Relaxed structures: Pnma Ni2Si(101) on R3m Sb2TeSe2(0001)

2 cells of Ni2Si(101) on 4 of Sb2TeSe2(0001), with [010] along [10-10]; the film is strained by −3.7% and −3.8% in the plane and +5.3% along its normal. The learned potential PET-MAD placed the film on the substrate, for up to three pairs of terminations. DFT then relaxed up to 6 Å on each side of the interface, with the rest of the substrate held and the rest of the film rigid, and the same atoms of each slab alone.

The interface (48 Ni, 24 Sb, 24 Se, 24 Si and 12 Te atoms), relaxed in r2SCAN+rVV10:
132
Lattice="0 7.1247 0 -8.227 0 0 0 0 53.76" pbc="T T F"
Se -8.222 2.375 6.5
Se -4.108 2.375 6.5
Se -6.165 5.937 6.5
Se -2.052 5.937 6.5
Sb -8.225 -0.001 7.996
Sb -4.111 -0.001 7.996
Sb -6.168 3.562 7.996
Sb -2.054 3.562 7.996
Se -6.165 1.19 9.827
Se -2.051 1.19 9.827
Se -8.221 4.752 9.827
Se -4.108 4.752 9.827
Sb -4.114 2.375 11.675
Sb 0 2.375 11.675
Sb -6.17 5.937 11.675
Sb -2.057 5.937 11.675
Te -4.114 0 13.445
Te 0 0 13.445
Te -6.17 3.562 13.445
Te -2.057 3.562 13.445
Se -6.17 1.188 16.433
Se -2.057 1.188 16.433
Se -4.114 4.75 16.433
Se 0 4.75 16.433
Sb -4.114 2.375 17.94
Sb 0 2.375 17.94
Sb -6.17 5.937 17.94
Sb -2.057 5.937 17.94
Se -4.114 0 19.746
Se 0 0 19.746
Se -6.17 3.562 19.746
Se -2.057 3.562 19.746
Sb -6.17 1.188 21.594
Sb -2.057 1.188 21.594
Sb -4.114 4.75 21.594
Sb 0 4.75 21.594
Te -4.114 2.375 23.364
Te 0 2.375 23.364
Te -6.17 5.937 23.364
Te -2.057 5.937 23.364
Se -4.114 0 26.352
Se 0 0 26.352
Se -6.17 3.562 26.352
Se -2.057 3.562 26.352
Sb -6.17 1.188 27.859
Sb -2.057 1.188 27.859
Sb -4.114 4.75 27.859
Sb 0 4.75 27.859
Se -8.2 2.368 29.59
Se -6.2 5.962 29.62
Se -4.121 2.34 29.708
Se -2.068 5.897 29.715
Sb -0.008 6.628 31.22
Sb -2.527 3.328 31.85
Sb -7.723 3.844 31.941
Sb -4.244 7.061 31.873
Te -4.922 4.605 33.33
Te -6.333 1.029 33.554
Te -2.121 1.024 33.599
Te -1.034 4.758 34.464
Si -6.838 6.59 35.7
Si -6.93 3.014 35.801
Ni -5.323 4.752 35.757
Ni -5.325 1.304 35.884
Ni -2.729 1.185 36.027
Ni -2.762 4.832 36.233
Ni -0.875 3.045 36.306
Ni -0.815 6.548 36.276
Si -4.09 6.59 36.433
Si -3.969 3.004 36.456
Ni -7.484 1.217 37.042
Ni -7.423 4.826 37.055
Si -1.311 1.224 37.801
Ni -5.885 3.014 37.833
Ni -5.901 6.592 37.845
Si -1.238 4.806 37.931
Ni -4.281 1.238 38.194
Ni -2.552 3.026 38.215
Ni -4.317 4.796 38.244
Ni -2.579 6.568 38.159
Ni -0.045 2.984 38.789
Ni -0.058 6.604 38.812
Si -6.509 1.241 39.096
Si -6.513 4.794 39.105
Si -4.199 3.008 39.77
Si -4.196 6.588 39.764
Ni -2.499 1.221 39.962
Ni -2.509 4.811 39.988
Ni -8.221 1.239 40.575
Ni -6.41 3.016 40.556
Ni -0.003 4.792 40.558
Ni -6.41 6.581 40.551
Si -1.353 3.011 40.748
Si -1.342 6.583 40.769
Ni -4.798 1.236 41.104
Ni -4.798 4.799 41.095
Ni -3.282 3.02 41.938
Ni -3.282 6.582 41.938
Si -6.766 1.234 42.28
Si -6.766 4.796 42.28
Ni -1.666 1.234 42.463
Ni -8.095 3.015 42.479
Ni -1.666 4.797 42.463
Ni -8.095 6.577 42.479
Ni -5.579 3.015 42.985
Ni -5.579 6.578 42.985
Si -3.872 1.237 43.259
Si -3.872 4.799 43.259
Si -1.618 3.015 43.942
Si -1.618 6.577 43.942
Ni -8.121 1.233 44.229
Ni -8.121 4.795 44.229
Ni -3.839 3.017 44.745
Ni -3.839 6.579 44.745
Ni -5.556 1.233 44.792
Ni -5.556 4.796 44.792
Si -6.879 3.014 45.084
Si -6.879 6.577 45.084
Ni -2.25 1.235 45.209
Ni -2.25 4.798 45.209
Ni -0.653 3.016 46.037
Ni -0.653 6.578 46.037
Ni -7.245 1.235 46.618
Ni -7.245 4.798 46.618
Si -4.126 1.233 46.671
Si -4.126 4.795 46.671
Ni -5.401 3.014 46.751
Ni -5.401 6.577 46.751
Ni -2.801 3.014 47.06
Ni -2.801 6.577 47.06
Si -1.221 1.233 47.313
Si -1.221 4.796 47.313

The strained slab of Pnma Ni2Si(101) alone (48 Ni and 24 Si atoms), relaxed in r2SCAN+rVV10:
72
Lattice="0 7.1247 0 -8.227 0 0 0 0 25.6" pbc="T T F"
Si -7 3.016 6.994
Si -7 6.578 6.994
Ni -5.408 1.235 7.206
Ni -5.408 4.797 7.206
Ni -2.812 1.235 7.5
Si -4.082 3.016 7.541
Ni -2.812 4.797 7.5
Si -4.082 6.578 7.541
Ni -0.935 3.016 7.663
Ni -0.935 6.578 7.663
Ni -7.541 1.235 8.274
Ni -7.541 4.797 8.274
Ni -5.949 3.016 9.079
Ni -5.949 6.578 9.079
Si -1.339 1.235 9.151
Si -1.339 4.797 9.151
Ni -2.691 3.016 9.421
Ni -2.691 6.578 9.421
Ni -4.389 1.235 9.562
Ni -4.389 4.797 9.562
Ni -0.105 3.016 10.099
Ni -0.105 6.578 10.099
Si -6.604 1.235 10.34
Si -6.604 4.797 10.34
Si -4.25 3.017 11.057
Si -4.25 6.579 11.057
Ni -2.538 1.235 11.249
Ni -2.538 4.797 11.249
Ni -6.452 3.016 11.825
Ni -6.452 6.578 11.825
Ni -0.045 1.234 11.853
Ni -0.045 4.797 11.853
Si -1.393 3.015 12.05
Si -1.393 6.578 12.05
Ni -4.841 1.236 12.387
Ni -4.841 4.798 12.387
Ni -3.327 3.019 13.219
Ni -3.327 6.581 13.219
Si -6.811 1.233 13.561
Si -6.811 4.795 13.561
Ni -1.711 1.233 13.744
Ni -1.711 4.796 13.744
Ni -8.14 3.014 13.76
Ni -8.14 6.576 13.76
Ni -5.624 3.014 14.266
Ni -5.624 6.577 14.266
Si -3.917 1.236 14.541
Si -3.917 4.798 14.541
Si -1.664 3.014 15.223
Si -1.664 6.576 15.223
Ni -8.166 1.232 15.51
Ni -8.166 4.794 15.51
Ni -3.884 3.016 16.026
Ni -3.884 6.578 16.026
Ni -5.601 1.232 16.073
Ni -5.601 4.794 16.073
Si -6.925 3.013 16.366
Si -6.925 6.575 16.366
Ni -2.295 1.234 16.491
Ni -2.295 4.797 16.491
Ni -0.698 3.015 17.318
Ni -0.698 6.577 17.318
Ni -7.291 1.234 17.899
Ni -7.291 4.796 17.899
Si -4.171 1.231 17.952
Ni -5.446 3.013 18.032
Si -4.171 4.794 17.952
Ni -5.446 6.575 18.032
Ni -2.846 3.013 18.342
Ni -2.846 6.576 18.342
Si -1.267 1.232 18.594
Si -1.267 4.795 18.594

The interface (48 Ni, 24 Sb, 24 Se, 24 Si and 12 Te atoms), relaxed in r2SCAN+rVV10:
132
Lattice="0 7.1247 0 -8.227 0 0 0 0 53.76" pbc="T T F"
Se -8.222 2.375 6.732
Se -4.108 2.375 6.732
Se -6.165 5.937 6.732
Se -2.052 5.937 6.732
Sb -8.225 -0.001 8.228
Sb -4.111 -0.001 8.228
Sb -6.168 3.562 8.228
Sb -2.054 3.562 8.228
Se -6.165 1.19 10.058
Se -2.051 1.19 10.058
Se -8.221 4.752 10.058
Se -4.108 4.752 10.058
Sb -4.114 2.375 11.907
Sb 0 2.375 11.907
Sb -6.17 5.937 11.907
Sb -2.057 5.937 11.907
Te -4.114 0 13.676
Te 0 0 13.676
Te -6.17 3.562 13.676
Te -2.057 3.562 13.676
Se -6.17 1.188 16.665
Se -2.057 1.188 16.665
Se -4.114 4.75 16.665
Se 0 4.75 16.665
Sb -4.114 2.375 18.172
Sb 0 2.375 18.172
Sb -6.17 5.937 18.172
Sb -2.057 5.937 18.172
Se -4.114 0 19.978
Se 0 0 19.978
Se -6.17 3.562 19.978
Se -2.057 3.562 19.978
Sb -6.17 1.188 21.826
Sb -2.057 1.188 21.826
Sb -4.114 4.75 21.826
Sb 0 4.75 21.826
Te -4.114 2.375 23.595
Te 0 2.375 23.595
Te -6.17 5.937 23.595
Te -2.057 5.937 23.595
Se -4.114 0 26.584
Se 0 0 26.584
Se -6.17 3.562 26.584
Se -2.057 3.562 26.584
Sb -6.17 1.188 28.09
Sb -2.057 1.188 28.09
Sb -4.114 4.75 28.09
Sb 0 4.75 28.09
Se -4.095 2.365 29.837
Se -0.097 2.407 29.863
Se -6.093 5.878 29.977
Se -2.081 5.966 30.022
Sb -2.051 3.45 31.713
Sb -4.14 7.078 31.718
Sb -6.208 3.416 31.819
Sb -8.125 0.102 31.866
Te -0.01 4.76 33.421
Te -4.246 4.715 33.484
Te -1.887 1.156 33.7
Te -6.152 1.177 34.028
Ni -8.21 1.184 35.523
Ni -8.074 4.749 35.84
Ni -4.797 4.756 35.99
Ni -6.533 2.883 36.138
Si -3.494 2.988 36.14
Ni -6.529 6.604 36.136
Ni -4.722 1.182 36.216
Si -3.482 6.508 36.161
Ni -2.238 1.191 36.506
Ni -2.268 4.742 36.655
Si -0.626 2.939 36.775
Si -0.639 6.555 36.77
Si -6.532 1.181 37.64
Si -6.508 4.746 37.551
Ni -4.878 3.011 37.976
Ni -4.883 6.487 37.984
Ni -0.505 1.183 38.335
Ni -0.493 4.749 38.348
Ni -2.315 2.943 38.362
Ni -2.318 6.552 38.365
Si -3.669 1.186 38.564
Si -3.612 4.748 38.645
Ni -7.134 2.966 38.948
Ni -7.136 6.527 38.955
Ni -5.579 1.186 39.795
Ni -5.595 4.747 39.758
Si -0.84 2.96 40.08
Si -0.842 6.539 40.083
Ni -2.183 1.188 40.299
Ni -2.144 4.748 40.331
Ni -3.973 2.972 40.361
Ni -3.972 6.521 40.362
Ni -7.879 1.188 40.818
Ni -7.877 4.75 40.809
Si -6.181 2.975 41.072
Si -6.179 6.524 41.073
Si -3.831 1.181 41.866
Si -3.831 4.743 41.866
Ni -2.165 2.969 42.097
Ni -2.165 6.531 42.097
Ni -6.08 1.19 42.559
Ni -7.855 2.974 42.596
Ni -6.08 4.752 42.559
Ni -7.855 6.536 42.596
Si -0.96 1.19 42.803
Si -0.96 4.752 42.803
Ni -4.457 2.966 43.148
Ni -4.457 6.529 43.148
Ni -2.883 1.186 43.959
Ni -2.883 4.748 43.959
Si -6.407 2.966 44.378
Si -6.407 6.529 44.378
Ni -7.732 1.185 44.544
Ni -1.278 2.967 44.523
Ni -7.732 4.748 44.544
Ni -1.278 6.529 44.523
Ni -5.147 1.185 44.867
Ni -5.147 4.747 44.867
Si -3.484 2.966 45.315
Si -3.484 6.528 45.315
Si -1.147 1.185 46.175
Si -1.147 4.748 46.175
Ni -7.814 2.966 46.35
Ni -7.814 6.529 46.35
Ni -5.322 2.966 46.647
Ni -5.322 6.528 46.647
Ni -3.6 1.185 46.738
Ni -3.6 4.747 46.738
Si -6.558 1.185 46.875
Si -6.558 4.747 46.875
Ni -2.036 2.967 47.093
Ni -2.036 6.529 47.093

The strained slab of Pnma Ni2Si(101) alone (48 Ni and 24 Si atoms), relaxed in r2SCAN+rVV10:
72
Lattice="0 7.1247 0 -8.227 0 0 0 0 25.6" pbc="T T F"
Ni -8.125 1.121 7.139
Ni -8.125 4.812 7.14
Si -3.918 6.528 7.186
Si -3.385 2.966 7.371
Ni -6.429 6.528 7.398
Ni -4.835 1.331 7.555
Ni -6.682 2.966 7.63
Ni -4.835 4.601 7.555
Ni -2.4 1.009 7.866
Si -0.87 2.966 7.856
Ni -2.4 4.924 7.866
Si -0.645 6.529 8.187
Si -6.652 1.14 8.915
Si -6.652 4.792 8.915
Ni -4.944 6.528 9.325
Ni -4.95 2.966 9.366
Ni -2.388 2.966 9.624
Ni -0.613 1.225 9.685
Ni -0.613 4.707 9.685
Ni -2.393 6.528 9.728
Si -3.708 1.189 9.895
Si -3.708 4.743 9.895
Ni -7.192 2.966 10.299
Ni -7.227 6.529 10.314
Ni -5.652 1.176 11.106
Ni -5.652 4.756 11.106
Si -0.932 2.967 11.372
Si -0.934 6.53 11.421
Ni -2.258 1.19 11.646
Ni -2.257 4.743 11.646
Ni -4.041 2.964 11.694
Ni -4.045 6.526 11.701
Ni -7.962 1.195 12.145
Ni -7.962 4.742 12.145
Si -6.257 2.967 12.397
Si -6.252 6.53 12.417
Si -3.923 1.179 13.197
Si -3.923 4.741 13.197
Ni -2.257 2.967 13.428
Ni -2.257 6.529 13.428
Ni -6.172 1.188 13.889
Ni -7.947 2.972 13.926
Ni -6.172 4.75 13.889
Ni -7.947 6.534 13.926
Si -1.052 1.188 14.133
Si -1.052 4.75 14.133
Ni -4.549 2.964 14.479
Ni -4.549 6.527 14.479
Ni -2.975 1.184 15.29
Ni -2.975 4.746 15.29
Si -6.499 2.964 15.709
Si -6.499 6.527 15.709
Ni -7.824 1.183 15.875
Ni -1.371 2.965 15.854
Ni -7.824 4.746 15.875
Ni -1.371 6.527 15.854
Ni -5.239 1.183 16.198
Ni -5.239 4.745 16.198
Si -3.576 2.964 16.645
Si -3.576 6.527 16.645
Si -1.239 1.184 17.506
Si -1.239 4.746 17.506
Ni -7.906 2.965 17.681
Ni -7.906 6.527 17.681
Ni -5.414 2.964 17.977
Ni -5.414 6.527 17.977
Ni -3.692 1.183 18.069
Ni -3.692 4.745 18.069
Si -6.65 1.183 18.206
Si -6.65 4.745 18.206
Ni -2.128 2.965 18.424
Ni -2.128 6.527 18.424

The interface (48 Ni, 24 Sb, 24 Se, 24 Si and 12 Te atoms), relaxed in r2SCAN+rVV10:
132
Lattice="0 7.1247 0 -8.227 0 0 0 0 56" pbc="T T F"
Se -8.222 2.375 7.38
Se -4.108 2.375 7.38
Se -6.165 5.937 7.38
Se -2.052 5.937 7.38
Sb -8.225 -0.001 8.876
Sb -4.111 -0.001 8.876
Sb -6.168 3.562 8.876
Sb -2.054 3.562 8.876
Se -6.165 1.19 10.706
Se -2.051 1.19 10.706
Se -8.221 4.752 10.706
Se -4.108 4.752 10.706
Sb -4.114 2.375 12.555
Sb 0 2.375 12.555
Sb -6.17 5.937 12.555
Sb -2.057 5.937 12.555
Te -4.114 0 14.325
Te 0 0 14.325
Te -6.17 3.562 14.325
Te -2.057 3.562 14.325
Se -6.17 1.188 17.313
Se -2.057 1.188 17.313
Se -4.114 4.75 17.313
Se 0 4.75 17.313
Sb -4.114 2.375 18.82
Sb 0 2.375 18.82
Sb -6.17 5.937 18.82
Sb -2.057 5.937 18.82
Se -4.114 0 20.626
Se 0 0 20.626
Se -6.17 3.562 20.626
Se -2.057 3.562 20.626
Sb -6.17 1.188 22.474
Sb -2.057 1.188 22.474
Sb -4.114 4.75 22.474
Sb 0 4.75 22.474
Te -4.114 2.375 24.243
Te 0 2.375 24.243
Te -6.17 5.937 24.243
Te -2.057 5.937 24.243
Se -4.114 0 27.232
Se 0 0 27.232
Se -6.17 3.562 27.232
Se -2.057 3.562 27.232
Sb -6.17 1.188 28.738
Sb -2.057 1.188 28.738
Sb -4.114 4.75 28.738
Sb 0 4.75 28.738
Se -2.102 5.966 30.387
Se -4.003 2.336 30.503
Se -0.009 2.316 30.603
Se -6.167 5.955 30.643
Sb -4.339 0.209 32.066
Sb -0.045 0.273 32.505
Sb -6.269 2.271 32.875
Sb -1.613 4.154 33.172
Te -2.161 1.54 34.229
Te -7.53 5.135 34.629
Te -3.803 4.984 34.913
Te -5.732 1.462 35.654
Ni -2.206 1.438 36.803
Ni -4.171 3.149 36.837
Ni -4.165 6.862 36.835
Si -0.946 6.771 36.904
Si -0.972 3.234 36.968
Ni -2.334 5.012 36.991
Ni -7.797 4.997 37.145
Ni -7.799 1.445 37.323
Si -6.232 3.236 37.758
Si -6.223 6.752 37.765
Si -4.066 1.438 38.4
Si -4.124 5.012 38.392
Ni -2.467 3.179 38.724
Ni -2.456 6.835 38.706
Ni -8.12 3.264 39.087
Ni -8.123 6.744 39.067
Ni -6.318 4.997 39.221
Ni -6.301 1.435 39.269
Si -1.156 1.442 39.336
Si -1.266 5.005 39.338
Ni -4.7 3.228 39.752
Ni -4.696 6.774 39.77
Ni -3.144 1.434 40.561
Ni -3.17 4.997 40.582
Si -6.67 3.211 40.91
Si -6.681 6.781 40.898
Ni -8.005 1.438 41.139
Ni -1.546 3.218 41.11
Ni -8.01 4.997 41.101
Ni -1.543 6.776 41.104
Ni -5.465 1.427 41.635
Ni -5.478 4.995 41.628
Si -3.751 3.207 41.883
Si -3.743 6.778 41.892
Si -1.463 1.432 42.659
Si -1.463 4.994 42.659
Ni -7.997 3.227 42.906
Ni -7.997 6.789 42.906
Ni -3.691 1.427 43.376
Ni -5.45 3.208 43.406
Ni -3.691 4.989 43.376
Ni -5.45 6.771 43.406
Si -6.785 1.435 43.589
Si -6.785 4.997 43.589
Ni -2.069 3.211 43.974
Ni -2.069 6.773 43.974
Ni -0.503 1.433 44.761
Ni -0.503 4.996 44.761
Si -4.019 3.214 45.201
Si -4.019 6.776 45.201
Ni -7.118 3.214 45.276
Ni -7.118 6.777 45.276
Ni -5.354 1.433 45.377
Ni -5.354 4.995 45.377
Ni -2.766 1.432 45.722
Ni -2.766 4.995 45.722
Si -1.08 3.214 46.158
Si -1.08 6.777 46.158
Si -7.228 1.434 46.757
Si -7.228 4.997 46.757
Ni -5.433 3.214 47.164
Ni -5.433 6.777 47.164
Ni -2.921 3.214 47.46
Ni -2.921 6.777 47.46
Ni -1.197 1.434 47.607
Ni -1.197 4.996 47.607
Si -4.141 1.433 47.817
Si -4.141 4.996 47.817
Ni -7.791 3.215 48.005
Ni -7.791 6.777 48.005
Ni -6.21 1.434 48.69
Ni -6.21 4.997 48.69

The strained slab of Pnma Ni2Si(101) alone (48 Ni and 24 Si atoms), relaxed in r2SCAN+rVV10:
72
Lattice="0 7.1247 0 -8.227 0 0 0 0 25.6" pbc="T T F"
Si -1.369 3.226 6.796
Ni -4.087 3.226 7.041
Si -0.855 6.788 6.965
Ni -2.332 1.308 7.144
Ni -2.332 5.143 7.144
Ni -4.332 6.788 7.185
Ni -8.062 1.621 7.436
Ni -8.062 4.83 7.436
Si -6.529 6.789 7.532
Si -6.257 3.226 7.674
Si -4.216 1.473 8.464
Si -4.215 4.979 8.464
Ni -2.49 3.226 8.867
Ni -2.511 6.788 8.911
Ni -8.157 6.788 9.2
Ni -6.38 1.422 9.253
Ni -8.138 3.226 9.251
Ni -6.379 5.031 9.253
Si -1.249 1.446 9.441
Si -1.249 5.006 9.44
Ni -4.774 3.226 9.878
Ni -4.755 6.788 9.87
Ni -3.204 1.453 10.644
Ni -3.204 4.997 10.645
Si -6.716 3.228 10.982
Si -6.717 6.79 10.956
Ni -8.043 1.447 11.214
Ni -1.59 3.226 11.235
Ni -8.043 5.013 11.214
Ni -1.59 6.789 11.235
Ni -5.511 1.438 11.698
Ni -5.511 5.013 11.698
Si -3.789 3.224 11.977
Si -3.793 6.787 11.96
Si -1.511 1.445 12.743
Si -1.511 5.007 12.743
Ni -8.045 3.24 12.99
Ni -8.045 6.802 12.99
Ni -3.739 1.439 13.46
Ni -5.498 3.221 13.49
Ni -3.739 5.002 13.46
Ni -5.498 6.784 13.49
Si -6.833 1.448 13.673
Si -6.833 5.011 13.673
Ni -2.117 3.224 14.059
Ni -2.117 6.786 14.059
Ni -0.551 1.446 14.845
Ni -0.551 5.009 14.845
Si -4.067 3.227 15.285
Si -4.067 6.789 15.285
Ni -7.166 3.227 15.36
Ni -7.166 6.79 15.36
Ni -5.402 1.446 15.46
Ni -5.402 5.008 15.46
Ni -2.814 1.445 15.806
Ni -2.814 5.008 15.806
Si -1.128 3.228 16.243
Si -1.128 6.79 16.243
Si -7.276 1.447 16.842
Si -7.276 5.01 16.842
Ni -5.481 3.228 17.248
Ni -5.481 6.79 17.248
Ni -2.969 3.227 17.544
Ni -2.969 6.79 17.544
Ni -1.245 1.447 17.691
Ni -1.245 5.009 17.691
Si -4.189 1.446 17.901
Si -4.189 5.009 17.901
Ni -7.839 3.228 18.089
Ni -7.839 6.79 18.089
Ni -6.258 1.447 18.774
Ni -6.258 5.01 18.774
